Relaxed structures from a DFT study of Bi on As's site at the Ga core of the 90° Shockley partial in GaAs (F-43m)

They can include metastable forms and reference structures, such as a clean host or a free molecule. Learned potentials proposed many of the starting structures, and made any amorphous part.

The defect in the dipole's cell (As287BiGa288, charge -2), relaxed in r2SCAN:
576
Lattice="19.6274 -19.6999 0.0151 21.968 19.6999 -0.0305 0 0 16.0337" pbc="T T T"
As 20.428 -16.828 0.02
Ga 22.716 -15.999 0.019
As 15.676 -13.542 0.018
As 22.619 -13.541 0.013
Ga 17.993 -12.716 0.019
As 10.981 -10.265 0.023
As 17.966 -10.253 0.013
Ga 20.285 -9.434 0.011
As 20.321 -6.975 0.009
As 27.182 -6.997 -0.002
Ga 29.485 -6.215 0.012
Ga 8.594 -6.123 0.025
Ga 15.7 -6.141 0.004
Ga 22.64 -6.148 0.005
As 29.517 -3.78 -0.001
As 8.501 -3.663 0.026
As 15.824 -3.681 0.005
As 22.766 -3.69 0.004
Ga 3.808 -2.866 0.021
Ga 18.189 -2.867 0.005
Ga 25.093 -2.861 0.001
As 18.558 -0.425 -0.007
Ga 35.857 0.344 -0.014
Ga 1.118 0.413 0.035
Ga 20.877 0.421 -0.009
As 35.436 2.809 0.007
As 21.152 2.872 -0.003
Ga 23.486 3.702 -0.001
Ga 37.739 3.694 -0.001
Ga 16.665 3.771 -0.005
As 30.603 6.098 0.015
As 16.719 6.202 -0.001
As 23.588 6.16 -0.002
Ga 32.942 6.942 0.003
Ga 19.011 7.005 -0.005
Ga 25.921 6.968 0.004
As 19.024 9.449 -0.003
As 25.949 9.432 0
Ga 14.432 10.21 0.007
Ga 21.322 10.27 -0.007
Ga 28.275 10.253 0.01
As 14.404 12.639 0.033
As 21.279 12.723 -0.011
As 28.245 12.72 -0.003
Ga 16.674 13.497 -0.013
Ga 23.581 13.545 -0.01
As 23.474 15.999 -0.017
Ga 18.837 16.808 -0.019
Ga 31.809 -3.016 0.124
As 3.462 -0.414 0.094
Ga 7.913 0.409 0.072
Ga 30.599 3.61 0.053
Ga 13.93 0.646 0.221
As 32.298 -0.662 0.466
Ga 11.646 0.692 1.088
Ga 12.179 -6.088 1.932
As 12.226 -3.617 1.862
As 34.662 -0.532 1.91
As 10.98 2.967 1.858
Ga 8.701 7.027 1.945
As 16.977 -16.826 2.023
Ga 19.276 -15.991 2.026
As 19.168 -13.536 2.019
As 26.043 -13.493 1.988
Ga 14.468 -12.754 2.024
Ga 21.472 -12.715 2.015
As 14.466 -10.27 2.014
As 21.438 -10.259 2.012
As 28.303 -10.245 1.988
Ga 30.612 -9.484 2
Ga 9.814 -9.407 2.031
Ga 16.797 -9.435 2.019
Ga 23.738 -9.425 2.01
As 30.601 -7.062 2.007
As 16.837 -6.965 2.023
As 23.768 -6.974 2.008
As 9.822 -6.918 2.021
Ga 19.175 -6.15 2.015
Ga 26.074 -6.157 2.003
As 5.021 -3.673 2.033
As 19.307 -3.69 2.02
As 26.177 -3.706 2.007
Ga 21.648 -2.855 2.007
Ga 28.491 -2.909 2.017
Ga 35.11 -2.924 2.004
Ga 14.666 -2.804 1.988
As 28.795 -0.457 1.993
As 15.222 -0.387 2.031
As 21.988 -0.409 1.994
Ga 17.512 0.415 2.008
Ga 24.358 0.417 1.961
Ga 39.286 0.418 1.987
As 4.237 2.87 2.006
As 17.726 2.876 2
As 24.648 2.868 1.992
Ga 27.028 3.649 2.006
Ga 34.166 3.551 2.016
Ga 20.029 3.703 2.002
Ga 6.483 3.769 1.958
Ga 13.229 3.836 1.957
As 27.093 6.125 2
As 34.105 6.061 2.001
As 20.132 6.16 1.999
As 13.276 6.253 1.996
Ga 29.442 6.926 2.033
Ga 15.581 7 2.004
Ga 22.442 6.986 2.001
As 15.581 9.432 2.014
As 22.472 9.445 1.999
As 29.461 9.416 2.012
Ga 17.87 10.256 2
Ga 24.787 10.268 2.001
As 17.827 12.7 1.996
As 24.757 12.73 1.997
Ga 20.112 13.531 1.994
Ga 27.075 13.563 2.003
As 20.003 15.979 1.983
Ga 22.281 16.815 1.985
As 21.974 19.272 1.993
Ga 32.895 -6.285 2.069
As 32.885 -3.875 2.121
Ga 7.34 -2.796 2.071
Ga 4.671 0.422 2.082
As 31.724 2.764 2.085
As 7.063 -0.334 2.234
Ga 31.117 0.362 2.284
Bi 11.679 -0.357 3.597
Ga 11.102 -2.935 3.943
Ga 35.834 0.387 3.877
Ga 9.856 3.799 3.91
As 9.847 6.234 3.935
As 20.439 -16.825 4.029
Ga 22.73 -15.996 4.03
As 15.682 -13.546 4.022
As 22.62 -13.543 4.02
Ga 17.998 -12.718 4.022
Ga 24.909 -12.711 4.01
As 10.979 -10.274 4.03
As 17.971 -10.258 4.018
As 24.868 -10.264 4.01
Ga 27.163 -9.453 3.997
Ga 13.302 -9.399 4.011
Ga 20.288 -9.437 4.015
As 20.327 -6.98 4.013
As 27.165 -7.021 4.006
As 13.316 -6.911 3.989
Ga 29.468 -6.268 4.007
Ga 8.643 -6.06 4.036
Ga 15.67 -6.112 4.022
Ga 22.641 -6.146 4.011
As 29.493 -3.856 4.016
As 36.237 -3.754 4.01
As 22.765 -3.693 4.008
As 8.64 -3.571 4.048
As 15.771 -3.642 4.029
Ga 3.781 -2.88 4.025
Ga 25.085 -2.865 4.012
Ga 18.155 -2.845 4.016
As 3.451 -0.423 4.026
As 25.385 -0.42 4
As 38.193 -0.429 3.983
Ga 1.133 0.419 4.008
Ga 20.862 0.419 4.017
Ga 27.724 0.357 4.033
As 28.159 2.811 4.031
As 35.433 2.835 4.01
As 14.312 2.912 3.957
As 21.158 2.871 4.002
As 7.563 3.015 3.987
Ga 16.604 3.712 3.999
Ga 23.495 3.694 3.999
Ga 37.747 3.693 3.992
As 16.693 6.16 4.007
As 23.596 6.158 3.999
Ga 32.94 6.929 4.008
Ga 12.137 7.027 3.998
Ga 18.992 6.976 4.003
Ga 25.928 6.973 4
As 19.013 9.426 4.001
As 25.961 9.443 4
As 12.128 9.453 4.003
Ga 14.437 10.215 4.025
Ga 21.311 10.256 4.003
Ga 28.291 10.273 4.009
As 14.418 12.64 4.049
As 21.27 12.709 3.999
As 28.282 12.752 4.003
Ga 16.684 13.504 4.007
Ga 23.57 13.532 3.999
As 23.454 15.985 3.993
Ga 18.86 16.818 3.991
Ga 31.757 -3.037 4.117
As 18.513 -0.402 4.065
Ga 14.175 0.453 4.054
Ga 30.581 3.573 4.097
As 30.602 6.073 4.058
Ga 8.031 0.637 4.362
As 31.426 -0.659 4.478
Ga 10.207 0.687 5.511
As 28.974 -0.518 5.918
As 34.89 -0.464 5.937
As 10.93 2.984 5.93
As 16.966 -16.828 6.033
Ga 19.27 -15.996 6.033
As 19.164 -13.539 6.029
As 26.044 -13.495 6.029
Ga 14.503 -12.716 6.023
Ga 21.47 -12.718 6.025
As 21.434 -10.262 6.021
As 14.481 -10.246 6.012
As 28.31 -10.249 5.997
Ga 30.61 -9.461 6.02
Ga 9.814 -9.413 6.035
Ga 16.809 -9.427 6.019
Ga 23.734 -9.428 6.01
As 16.846 -6.966 6.011
As 23.762 -6.979 6.015
As 30.605 -7.034 6.024
As 9.821 -6.924 6.038
Ga 19.18 -6.152 6.014
Ga 26.068 -6.166 6.01
Ga 12.174 -6.089 6.032
As 4.983 -3.714 6.026
As 19.307 -3.697 6.008
As 26.162 -3.724 6.017
As 12.221 -3.612 6.029
Ga 21.644 -2.863 6.008
Ga 28.452 -2.885 5.987
Ga 35.096 -2.926 6.006
Ga 7.285 -2.836 6.039
As 21.966 -0.417 6.012
Ga 24.285 0.428 5.998
Ga 39.315 0.419 5.978
As 4.235 2.875 6.024
As 17.703 2.868 6.009
As 24.625 2.875 6.009
Ga 13.24 3.725 5.976
Ga 20.021 3.688 6.004
Ga 26.992 3.689 6.007
Ga 34.233 3.668 6.029
Ga 6.497 3.764 6.026
As 20.126 6.149 6.007
As 34.151 6.137 6.014
As 13.258 6.174 5.988
As 27.077 6.153 6.012
Ga 8.709 7.012 5.958
Ga 15.557 6.971 6.011
Ga 22.439 6.972 6.004
Ga 29.425 6.951 6.035
As 15.574 9.41 6.025
As 22.466 9.43 6.005
As 29.454 9.431 6.019
Ga 17.868 10.232 6.006
Ga 24.781 10.248 6.006
As 17.836 12.675 6.001
As 24.742 12.707 6.003
Ga 20.116 13.528 6.005
Ga 27.056 13.532 6.003
As 20.013 15.981 5.998
Ga 22.292 16.822 6.003
As 22.024 19.284 6.003
Ga 32.903 -6.265 6.067
As 32.878 -3.84 6.113
Ga 14.632 -2.78 6.05
As 6.718 -0.427 6.134
Ga 4.45 0.407 6.078
Ga 17.348 0.419 6.082
As 31.909 2.785 6.111
As 14.966 -0.329 6.209
Ga 32.618 0.397 6.296
As 10.156 -0.399 7.729
Ga 10.806 -2.794 7.923
Ga 27.757 0.38 7.857
Ga 35.953 0.381 7.923
Ga 9.865 3.811 7.948
As 20.433 -16.825 8.042
Ga 22.721 -15.994 8.036
As 15.678 -13.538 8.034
As 22.624 -13.536 8.029
Ga 17.997 -12.713 8.033
Ga 24.903 -12.669 8.019
As 10.976 -10.269 8.044
As 17.965 -10.252 8.028
As 24.877 -10.227 8.016
Ga 13.312 -9.439 8.025
Ga 20.284 -9.435 8.024
Ga 27.181 -9.424 8
As 13.356 -6.97 8.008
As 20.316 -6.977 8.023
As 27.201 -6.981 8.011
Ga 22.632 -6.151 8.018
Ga 29.505 -6.182 8.023
Ga 8.59 -6.129 8.041
Ga 15.697 -6.144 8.021
As 36.232 -3.789 7.999
As 15.82 -3.685 8.01
As 22.747 -3.696 8.018
As 29.552 -3.736 8.009
Ga 3.803 -2.873 8.047
Ga 18.183 -2.871 8.018
Ga 25.063 -2.858 8.003
As 18.544 -0.428 8.025
As 25.388 -0.418 7.987
As 38.254 -0.437 7.998
Ga 20.858 0.421 8.007
As 28.156 2.829 7.994
As 35.447 2.819 8.024
As 7.631 2.883 8.006
As 21.146 2.871 8.014
As 14.364 3.005 8.009
Ga 23.481 3.701 8.011
Ga 37.753 3.703 8.014
Ga 16.648 3.753 8.013
As 30.597 6.076 8.031
As 9.834 6.236 7.971
As 16.712 6.188 8.016
As 23.585 6.159 8.014
Ga 32.931 6.938 8.015
Ga 12.139 6.995 7.989
Ga 19.006 6.994 8.012
Ga 25.916 6.97 8.018
As 12.132 9.423 7.995
As 19.021 9.44 8.015
As 25.945 9.432 8.016
Ga 14.431 10.216 8.029
Ga 28.272 10.25 8.024
Ga 21.32 10.261 8.011
As 21.278 12.714 8.011
As 28.241 12.715 8.015
Ga 16.688 13.474 8.002
Ga 23.579 13.536 8.011
As 23.471 15.99 8.009
Ga 18.853 16.799 8.004
As 8.494 -3.671 8.051
As 3.449 -0.421 8.125
Ga 1.123 0.417 8.073
Ga 7.866 0.395 8.114
Ga 30.57 3.576 8.064
As 14.404 12.65 8.06
Ga 31.864 -3.01 8.17
Ga 13.882 0.623 8.277
As 32.413 -0.621 8.626
Ga 11.646 0.618 9.339
As 34.685 -0.608 9.764
As 12.239 -3.575 9.877
As 28.718 -0.457 9.925
As 10.972 2.943 9.917
As 16.983 -16.822 10.04
Ga 19.283 -15.987 10.044
As 19.168 -13.534 10.036
As 26.041 -13.498 10.007
Ga 14.466 -12.761 10.04
Ga 21.472 -12.714 10.031
As 14.465 -10.278 10.035
As 21.436 -10.259 10.026
As 28.3 -10.241 10.006
Ga 30.613 -9.496 10.011
Ga 9.816 -9.398 10.049
Ga 16.796 -9.44 10.035
Ga 23.737 -9.426 10.024
As 30.602 -7.074 10.012
As 16.835 -6.97 10.039
As 23.764 -6.976 10.02
As 9.826 -6.904 10.04
Ga 19.171 -6.157 10.031
Ga 26.07 -6.161 10.01
Ga 12.176 -6.059 9.967
As 19.294 -3.697 10.035
As 26.158 -3.71 10.005
Ga 35.098 -3.02 10.01
Ga 21.631 -2.86 10.021
Ga 28.466 -2.914 10.008
Ga 14.682 -2.808 9.997
As 21.934 -0.412 10.026
Ga 17.499 0.411 10.045
Ga 24.271 0.428 9.985
Ga 39.283 0.425 10.019
As 4.235 2.874 10.027
As 17.72 2.869 10.018
As 24.631 2.872 10.013
Ga 34.145 3.554 10.019
Ga 20.025 3.698 10.021
Ga 27.011 3.666 10.012
Ga 6.486 3.761 9.98
Ga 13.215 3.829 9.985
As 27.086 6.138 10.02
As 34.096 6.06 10.013
As 13.271 6.246 10.014
As 20.129 6.155 10.018
Ga 29.438 6.931 10.041
Ga 8.695 7.033 9.969
Ga 15.577 6.988 10.02
Ga 22.44 6.984 10.019
As 15.581 9.421 10.029
As 22.472 9.442 10.019
As 29.462 9.423 10.026
Ga 17.87 10.246 10.021
Ga 24.787 10.266 10.02
As 17.828 12.691 10.02
As 24.759 12.727 10.018
Ga 20.113 13.522 10.015
Ga 27.076 13.562 10.024
As 20.004 15.973 10.01
Ga 22.281 16.813 10.01
As 21.966 19.27 10.027
Ga 32.889 -6.297 10.104
As 5.021 -3.677 10.056
Ga 7.337 -2.797 10.098
As 15.207 -0.396 10.068
Ga 4.63 0.424 10.109
As 31.695 2.753 10.116
As 32.85 -3.873 10.195
As 6.998 -0.345 10.251
Ga 30.991 0.368 10.344
As 11.772 -0.362 11.652
Ga 11.194 -2.751 11.937
Ga 27.652 0.385 11.927
Ga 35.688 0.396 11.924
Ga 9.857 3.811 11.944
As 20.436 -16.826 12.048
Ga 22.725 -15.993 12.048
As 15.674 -13.556 12.038
As 22.613 -13.543 12.037
Ga 17.993 -12.724 12.038
Ga 24.903 -12.717 12.027
As 10.98 -10.27 12.046
As 17.968 -10.263 12.034
As 24.859 -10.271 12.025
Ga 27.151 -9.461 12.012
Ga 13.302 -9.398 12.027
Ga 20.286 -9.443 12.031
As 20.323 -6.986 12.029
As 27.149 -7.033 12.017
As 13.321 -6.906 12.005
Ga 29.462 -6.326 12.015
Ga 22.636 -6.151 12.023
Ga 15.677 -6.113 12.041
As 29.447 -3.916 11.996
As 36.22 -3.756 12.043
As 22.752 -3.698 12.019
As 15.774 -3.646 12.048
Ga 3.78 -2.88 12.048
Ga 18.157 -2.851 12.038
Ga 25.069 -2.872 12.009
As 25.34 -0.421 12
As 38.079 -0.432 11.952
Ga 1.117 0.417 12.04
As 28.147 2.819 12.037
As 35.411 2.845 12.01
As 14.29 2.877 11.973
As 21.157 2.873 12.023
As 7.57 3.01 12.009
Ga 16.587 3.686 12.017
Ga 23.492 3.704 12.017
Ga 37.746 3.685 12.003
As 16.684 6.139 12.022
As 9.843 6.242 11.957
As 23.598 6.166 12.02
Ga 32.938 6.932 12.025
Ga 12.135 7.027 12.015
Ga 18.984 6.966 12.022
Ga 25.931 6.986 12.02
As 12.126 9.45 12.018
As 19.01 9.418 12.022
As 25.971 9.457 12.02
Ga 14.438 10.199 12.039
Ga 21.309 10.25 12.022
Ga 28.304 10.295 12.024
As 21.269 12.705 12.02
As 28.308 12.782 12.02
Ga 16.68 13.496 12.028
Ga 23.57 13.53 12.019
As 23.455 15.983 12.015
Ga 18.84 16.816 12.002
Ga 8.674 -6.003 12.051
As 8.701 -3.492 12.06
As 3.433 -0.425 12.06
As 18.513 -0.407 12.093
Ga 14.067 0.404 12.06
Ga 20.853 0.422 12.055
Ga 30.569 3.601 12.115
As 30.593 6.091 12.072
As 14.419 12.622 12.069
Ga 31.667 -3.05 12.193
Ga 8.056 0.62 12.301
As 31.138 -0.645 12.639
Ga 10.295 0.604 13.302
As 28.877 -0.626 13.778
As 10.94 2.924 13.921
As 16.953 -16.831 14.046
Ga 19.262 -16.002 14.048
As 19.156 -13.544 14.046
As 26.04 -13.498 14.044
Ga 14.505 -12.718 14.041
Ga 21.462 -12.724 14.043
As 21.426 -10.268 14.039
As 14.486 -10.25 14.023
As 28.301 -10.245 14.013
Ga 30.607 -9.474 14.039
Ga 16.812 -9.428 14.037
Ga 23.727 -9.438 14.027
As 30.595 -7.051 14.044
As 16.852 -6.966 14.03
As 23.749 -6.99 14.029
Ga 19.185 -6.153 14.032
Ga 26.055 -6.193 14.026
Ga 12.176 -6.059 14.03
As 5.002 -3.7 14.04
As 19.313 -3.698 14.029
As 26.12 -3.749 14.022
As 12.231 -3.569 14.029
Ga 28.425 -3.026 13.989
Ga 21.653 -2.863 14.03
Ga 35.055 -2.918 14.031
Ga 7.306 -2.804 14.042
As 34.763 -0.461 13.974
As 21.99 -0.417 14.036
Ga 24.313 0.432 14.026
Ga 39.229 0.41 13.982
As 4.232 2.878 14.039
As 17.706 2.869 14.026
As 24.626 2.88 14.027
Ga 13.231 3.724 13.983
Ga 20.023 3.691 14.023
Ga 26.989 3.687 14.02
Ga 6.494 3.762 14.04
As 34.153 6.139 14.028
As 13.255 6.173 14.003
As 20.127 6.151 14.026
As 27.081 6.153 14.03
Ga 8.7 7.023 13.971
Ga 15.557 6.963 14.025
Ga 22.44 6.977 14.024
As 15.575 9.401 14.039
As 22.471 9.435 14.024
As 29.458 9.445 14.036
Ga 17.865 10.235 14.024
Ga 24.786 10.256 14.024
As 17.829 12.682 14.025
As 24.752 12.715 14.02
Ga 20.11 13.534 14.019
Ga 27.068 13.545 14.017
As 20.001 15.989 14.011
Ga 22.281 16.826 14.015
As 21.966 19.284 14.008
Ga 9.819 -9.4 14.051
As 9.828 -6.906 14.052
Ga 32.893 -6.286 14.077
As 32.851 -3.865 14.13
Ga 14.643 -2.783 14.077
As 6.754 -0.392 14.125
Ga 4.474 0.415 14.085
Ga 17.342 0.422 14.089
As 31.896 2.822 14.117
Ga 34.228 3.67 14.053
Ga 29.426 6.965 14.054
As 14.957 -0.332 14.198
Ga 32.47 0.417 14.35
As 10.174 -0.408 15.578
Ga 10.816 -2.788 15.94
Ga 27.916 0.397 15.946
Ga 9.866 3.811 15.925
Ga 24.897 -12.674 16.034
As 24.868 -10.235 16.034
Ga 13.316 -9.436 16.03
Ga 27.17 -9.436 16.021
As 13.36 -6.968 16.001
As 36.211 -3.762 16.023
As 25.511 -0.421 15.966
As 38.193 -0.434 16.013
As 28.194 2.845 15.998
As 7.633 2.891 16.02
As 14.385 3.028 16.013
As 9.835 6.237 15.968
Ga 12.139 6.997 16.005
As 12.13 9.426 16.016
